Relaxed point defects in Mg5Si5Tl2In12P20As4 (I-42m)

Each is one defect in a periodic cell, named by the atoms that it adds and removes. Nearby atoms may have rearranged, and its site needn't be the most stable one. Unless it was free, the lattice is the bulk crystal's, which may come from another functional.

One Mg vacancy (As16In48Mg19P80Si20Tl8, net moment 1 μB), relaxed in r2SCAN:
191
Lattice="-11.7326 0 0 0 -11.7326 0 -2.9331 -2.9331 33.6972" pbc="T T T"
Mg -11.733 -11.733 0.029
Mg -5.866 -11.733 0.02
Si -8.799 -8.799 0.02
Si -2.933 -8.8 0.021
Mg -11.733 -5.866 0.02
Mg -5.866 -5.866 0.023
Si -8.8 -2.933 0.021
Si -2.933 -2.933 0.02
P -10.135 -10.135 1.261
P -4.271 -10.14 1.256
P -7.462 -7.462 1.257
P -1.593 -7.462 1.256
P -10.14 -4.271 1.256
P -4.271 -4.271 1.257
P -7.462 -1.593 1.256
P -1.597 -1.597 1.261
In -5.868 -8.804 2.745
In -8.804 -5.868 2.745
In -2.929 -5.865 2.745
In -5.865 -2.929 2.745
In -8.797 -11.732 2.751
In -2.936 -11.733 2.751
In -11.732 -8.797 2.751
In -11.733 -2.936 2.751
P -7.201 -10.394 4.234
P -1.336 -10.396 4.226
P -10.394 -7.201 4.234
P -4.524 -7.209 4.219
P -7.209 -4.524 4.219
P -1.339 -4.531 4.234
P -10.396 -1.336 4.226
P -4.531 -1.339 4.234
Si -5.866 -5.866 5.448
Si -11.733 -11.733 5.478
Si -5.866 -11.733 5.484
Mg -8.811 -8.811 5.478
Mg -2.929 -8.804 5.475
Si -11.733 -5.866 5.484
Mg -8.804 -2.929 5.475
Mg -2.922 -2.922 5.478
P -10.4 -10.4 6.722
P -4.504 -10.411 6.719
P -7.204 -7.204 6.679
P -1.322 -7.228 6.719
P -10.411 -4.504 6.719
P -4.528 -4.528 6.679
P -7.228 -1.322 6.719
P -1.332 -1.332 6.722
In -5.867 -8.804 8.155
In -8.804 -5.867 8.155
In -2.928 -5.866 8.155
In -5.866 -2.928 8.155
In -8.859 -11.758 8.252
In -2.874 -11.707 8.252
In -11.758 -8.859 8.252
In -11.707 -2.874 8.252
P -7.461 -10.124 9.643
P -10.124 -7.461 9.643
P -4.276 -7.456 9.632
P -7.456 -4.276 9.632
P -1.609 -4.271 9.643
P -4.271 -1.609 9.643
P -1.54 -10.192 9.808
P -10.192 -1.54 9.808
Mg -5.866 -11.733 10.838
Mg -11.733 -5.866 10.838
Mg -5.866 -5.866 10.847
Si -8.802 -8.802 10.893
Si -2.934 -8.799 10.858
Si -8.799 -2.934 10.858
Si -2.931 -2.931 10.893
P -10.215 -10.215 11.926
P -1.518 -1.518 11.926
P -4.292 -10.137 12.102
P -7.443 -7.443 12.119
P -1.595 -7.441 12.102
P -10.137 -4.292 12.102
P -4.29 -4.29 12.119
P -7.441 -1.595 12.102
In -2.87 -11.757 13.473
In -8.863 -11.708 13.473
In -11.708 -8.863 13.473
In -11.757 -2.87 13.473
In -5.868 -8.806 13.591
In -8.806 -5.868 13.591
In -2.927 -5.864 13.592
In -5.864 -2.927 13.592
As -7.258 -10.405 15.138
As -1.344 -10.388 15.131
As -10.405 -7.258 15.138
As -1.328 -4.475 15.138
As -10.388 -1.344 15.131
As -4.475 -1.328 15.138
As -4.517 -7.216 15.189
As -7.216 -4.517 15.189
Tl -8.807 -8.807 16.567
Tl -2.918 -8.815 16.564
Tl -8.815 -2.918 16.564
Tl -2.926 -2.926 16.567
Tl -11.733 -11.733 17.04
Tl -5.866 -11.733 17.031
Tl -11.733 -5.866 17.031
Tl -5.866 -5.866 17.093
As -13.311 -13.311 18.486
As -7.445 -13.312 18.477
As -10.154 -10.154 18.486
As -4.287 -10.153 18.477
As -7.459 -7.459 18.491
As -13.312 -7.445 18.477
As -10.153 -4.287 18.477
As -4.273 -4.273 18.491
In -8.796 -11.734 20.076
In -2.937 -11.731 20.076
In -11.734 -8.796 20.076
In -5.865 -8.805 20.08
In -8.805 -5.865 20.08
In -2.928 -5.868 20.08
In -11.731 -2.937 20.076
In -5.868 -2.928 20.08
P -10.381 -13.084 21.571
P -4.516 -13.081 21.575
P -13.084 -10.381 21.571
P -7.216 -10.384 21.575
P -10.384 -7.216 21.575
P -4.516 -7.216 21.57
P -13.081 -4.516 21.575
P -7.216 -4.516 21.57
Si -11.733 -11.733 22.801
Si -5.866 -11.733 22.806
Mg -8.799 -8.799 22.836
Mg -2.933 -8.799 22.837
Si -11.733 -5.866 22.806
Si -5.866 -5.866 22.803
Mg -8.799 -2.933 22.837
Mg -2.933 -2.933 22.836
P -13.066 -13.066 24.05
P -10.399 -10.399 24.05
P -7.2 -13.067 24.052
P -4.532 -10.398 24.052
P -13.067 -7.2 24.052
P -7.2 -7.2 24.05
P -10.398 -4.532 24.052
P -4.532 -4.532 24.05
In -8.8 -11.733 25.539
In -2.932 -11.732 25.539
In -11.733 -8.8 25.539
In -5.866 -8.799 25.54
In -8.799 -5.866 25.54
In -2.934 -5.866 25.54
In -11.732 -2.932 25.539
In -5.866 -2.934 25.54
P -10.137 -13.328 27.021
P -4.27 -13.329 27.02
P -13.328 -10.137 27.021
P -7.463 -10.137 27.02
P -10.137 -7.463 27.02
P -4.271 -7.462 27.021
P -13.329 -4.27 27.02
P -7.462 -4.271 27.021
Mg -11.733 -11.733 28.266
Mg -5.866 -11.733 28.265
Si -8.8 -8.8 28.265
Si -2.933 -8.799 28.266
Mg -11.733 -5.866 28.265
Mg -5.866 -5.866 28.267
Si -8.799 -2.933 28.266
Si -2.933 -2.933 28.265
P -13.328 -13.328 29.502
P -7.461 -13.327 29.502
P -10.138 -10.138 29.502
P -4.271 -10.138 29.502
P -13.327 -7.461 29.502
P -7.462 -7.462 29.502
P -10.138 -4.271 29.502
P -4.271 -4.271 29.502
In -8.799 -11.732 30.993
In -2.933 -11.733 30.993
In -11.732 -8.799 30.993
In -5.867 -8.8 30.993
In -8.8 -5.867 30.993
In -2.933 -5.866 30.993
In -11.733 -2.933 30.993
In -5.866 -2.933 30.993
P -10.395 -13.07 32.472
P -4.527 -13.072 32.475
P -13.07 -10.395 32.472
P -7.204 -10.395 32.474
P -10.395 -7.204 32.474
P -4.529 -7.204 32.472
P -13.072 -4.527 32.475
P -7.204 -4.529 32.472
